Relaxed crystal structures

Ca2Mg(PO4)2·2H2O (P-1), relaxed in HSE06:
{"group": "P-1", "cell": {"a": 5.461, "b": 5.731, "c": 6.823, "alpha": 107.61, "beta": 97.16, "gamma": 108.69}, "sites": [["Ca", "2i", 0.3486, 0.701, 0.2401], ["Mg", "1a", 0, 0, 0], ["H", "2i", 0.0789, 0.168, 0.6848], ["H", "2i", 0.1462, 0.1236, 0.3973], ["P", "2i", 0.337, 0.664, 0.7572], ["O", "2i", 0.0691, 0.9519, 0.2777], ["O", "2i", 0.1103, 0.6675, 0.8733], ["O", "2i", 0.2789, 0.3746, 0.618], ["O", "2i", 0.3669, 0.8383, 0.6255], ["O", "2i", 0.4031, 0.2561, 0.0729]]}

KMgPO4 (I-4), relaxed in HSE06:
{"group": "I-4", "cell": {"a": 5.437, "c": 7.5}, "sites": [["P", "2a", 0, 0, 0], ["Mg", "2c", 0, 0.5, 0.25], ["K", "2b", 0, 0, 0.5], ["O", "8g", 0.0913, 0.2131, 0.1172]]}

MgBe2(PO4)2 (P-4), relaxed in HSE06:
{"group": "P-4", "cell": {"a": 4.541, "c": 6.919}, "sites": [["Mg", "1a", 0, 0, 0], ["Be", "1c", 0.5, 0.5, 0], ["Be", "1b", 0, 0, 0.5], ["P", "2g", 0, 0.5, 0.2553], ["O", "4h", 0.2265, 0.3468, 0.1166], ["O", "4h", 0.8537, 0.2532, 0.364]]}

MgBe2BP2O8(PO4) (C2), relaxed in HSE06:
{"group": "C2", "cell": {"a": 6.379, "b": 6.929, "c": 9.839, "beta": 108.73}, "sites": [["P", "2a", 0, 0, 0], ["Mg", "2a", 0, 0.4113, 0], ["B", "2b", 0, 0.2505, 0.5], ["Be", "4c", 0.3607, 0.2255, 0.1806], ["P", "4c", 0.6957, -0.0214, 0.3375], ["O", "4c", 0.1142, 0.1338, 0.125], ["O", "4c", 0.1704, 0.8717, 0.9636], ["O", "4c", 0.5562, 0.0717, 0.1905], ["O", "4c", 0.7984, 0.1343, 0.4486], ["O", "4c", 0.5192, 0.8704, 0.3828], ["O", "4c", 0.8729, 0.8526, 0.3136]]}

MgBe2(PO4)2 (C2), relaxed in HSE06:
{"group": "C2", "cell": {"a": 6.391, "b": 7.037, "c": 6.242, "beta": 89.45}, "sites": [["P", "2a", 0, 0, 0], ["Mg", "2a", 0, 0.4125, 0], ["P", "2b", 0.5, 0.9586, 0.5], ["Be", "4c", 0.268, 0.226, 0.2699], ["O", "4c", 0.0539, 0.1324, 0.1843], ["O", "4c", 0.1886, 0.8735, 0.9432], ["O", "4c", 0.4612, 0.0786, 0.292], ["O", "4c", 0.7002, 0.8469, 0.4671]]}

MgP2O6 (C222), relaxed in HSE06:
{"group": "C222", "cell": {"a": 4.381, "b": 12.109, "c": 4.896}, "sites": [["Mg", "2a", 0, 0, 0], ["P", "4h", 0, 0.1696, 0.5], ["O", "4k", 0.25, 0.25, 0.6277], ["O", "8l", 0.1391, 0.1078, 0.2693]]}

MgBe2BP2O8(PO4) (I-4), relaxed in HSE06:
{"group": "I-4", "cell": {"a": 4.483, "c": 20.472}, "sites": [["Mg", "2a", 0, 0, 0], ["Be", "4f", 0, 0.5, 0.5908], ["B", "2c", 0, 0.5, 0.25], ["P", "2b", 0, 0, 0.5], ["P", "4e", 0, 0, 0.1705], ["O", "8g", 0.1315, 0.2548, 0.2117], ["O", "8g", 0.1395, 0.2364, 0.8734], ["O", "8g", 0.1568, 0.2489, 0.5387]]}

MgBP3O10 (C2), relaxed in HSE06:
{"group": "C2", "cell": {"a": 4.274, "b": 18.682, "c": 4.551, "beta": 89.55}, "sites": [["P", "2a", 0, 0, 0], ["Mg", "2a", 0, 0.6038, 0], ["B", "2a", 0, 0.4111, 0], ["P", "2b", 0, 0.3245, 0.5], ["P", "2b", 0, 0.719, 0.5], ["O", "4c", 0.1814, 0.0459, 0.2109], ["O", "4c", 0.2493, 0.9483, 0.8568], ["O", "4c", 0.3622, 0.8639, 0.2422], ["O", "4c", 0.2438, 0.7749, 0.6384], ["O", "4c", 0.1561, 0.6797, 0.2599]]}

MgBeP2O7 (P1), relaxed in HSE06:
{"group": "P1", "cell": {"a": 7.043, "b": 5.047, "c": 5.106, "alpha": 58.19, "beta": 90.65, "gamma": 111.25}, "sites": [["Mg", "1a", 0.3894, 0.6135, 0.344], ["Be", "1a", 0.6709, 0.3788, 0.7725], ["P", "1a", 0.2424, 0.1729, 0.0659], ["P", "1a", 0.8053, 0.7917, 0.0638], ["O", "1a", 0.039, 0.0699, -0.0642], ["O", "1a", 0.4177, 0.3223, 0.7801], ["O", "1a", 0.7752, 0.6407, -0.1271], ["O", "1a", 0.244, 0.4396, 0.1148], ["O", "1a", 0.7591, 0.5256, 0.4138], ["O", "1a", 0.2486, 0.8647, 0.3543], ["O", "1a", 0.6665, -0.0141, 0.0162]]}

MgBe2BP2O8(PO4) (P1), relaxed in HSE06:
{"group": "P1", "cell": {"a": 4.654, "b": 4.727, "c": 11.315, "alpha": 94.11, "beta": 94.49, "gamma": 57.14}, "sites": [["Mg", "1a", 0.682, 0.697, 0.139], ["Be", "1a", 0.0248, 0.0058, 0.2489], ["Be", "1a", 0.6278, 0.657, 0.8982], ["B", "1a", 0.3172, 0.3235, 0.57], ["P", "1a", -0.0168, -0.0208, -0.0069], ["P", "1a", 0.3392, 0.3479, 0.3263], ["P", "1a", 0.6554, 0.6573, 0.6499], ["O", "1a", 0.1783, 0.8467, 0.1167], ["O", "1a", 0.6899, 0.9202, 0.9866], ["O", "1a", 0.2284, 0.8011, 0.8965], ["O", "1a", 0.8264, 0.3596, 0.0014], ["O", "1a", 0.4372, 0.1974, 0.4476], ["O", "1a", 0.022, 0.3535, 0.2674], ["O", "1a", 0.6355, 0.0974, 0.2441], ["O", "1a", 0.278, 0.6963, 0.3285], ["O", "1a", 0.7824, 0.5504, 0.7751], ["O", "1a", 0.3732, 0.5933, 0.6064], ["O", "1a", 0.9499, 0.46, 0.5644], ["O", "1a", 0.5062, 0.0382, 0.6465]]}

MgBe2BP2O8(PO4) (C2), relaxed in HSE06:
{"group": "I2", "cell": {"a": 13.653, "b": 6.934, "c": 4.533, "beta": 89.72}, "sites": [["P", "2a", 0, 0, 0], ["Mg", "2a", 0, 0.5466, 0], ["B", "2b", 0.5, 0.2602, 0], ["Be", "4c", 0.1692, 0.2605, 0.0283], ["P", "4c", 0.1653, 0.5207, 0.5296], ["O", "4c", 0.083, 0.1145, 0.1209], ["O", "4c", 0.9599, 0.8597, 0.2475], ["O", "4c", 0.0765, 0.632, 0.369], ["O", "4c", 0.2404, 0.6628, 0.6306], ["O", "4c", 0.1142, 0.4259, 0.7999], ["O", "4c", 0.2018, 0.3775, 0.3108]]}

MgBe2Al(PO4)3 (C2), relaxed in HSE06:
{"group": "I2", "cell": {"a": 13.679, "b": 7.235, "c": 4.593, "beta": 91.82}, "sites": [["P", "2a", 0, 0, 0], ["Mg", "2a", 0, 0.3879, 0], ["Al", "2b", 0.5, 0.2298, 0], ["Be", "4c", 0.1788, 0.2313, 0.0204], ["P", "4c", 0.1694, 0.4722, 0.5059], ["O", "4c", 0.0776, 0.1302, 0.1316], ["O", "4c", 0.9551, 0.8738, 0.2277], ["O", "4c", 0.0782, 0.5652, 0.3363], ["O", "4c", 0.2383, 0.6185, 0.6209], ["O", "4c", 0.1232, 0.3743, 0.7689], ["O", "4c", 0.2163, 0.3437, 0.2963]]}
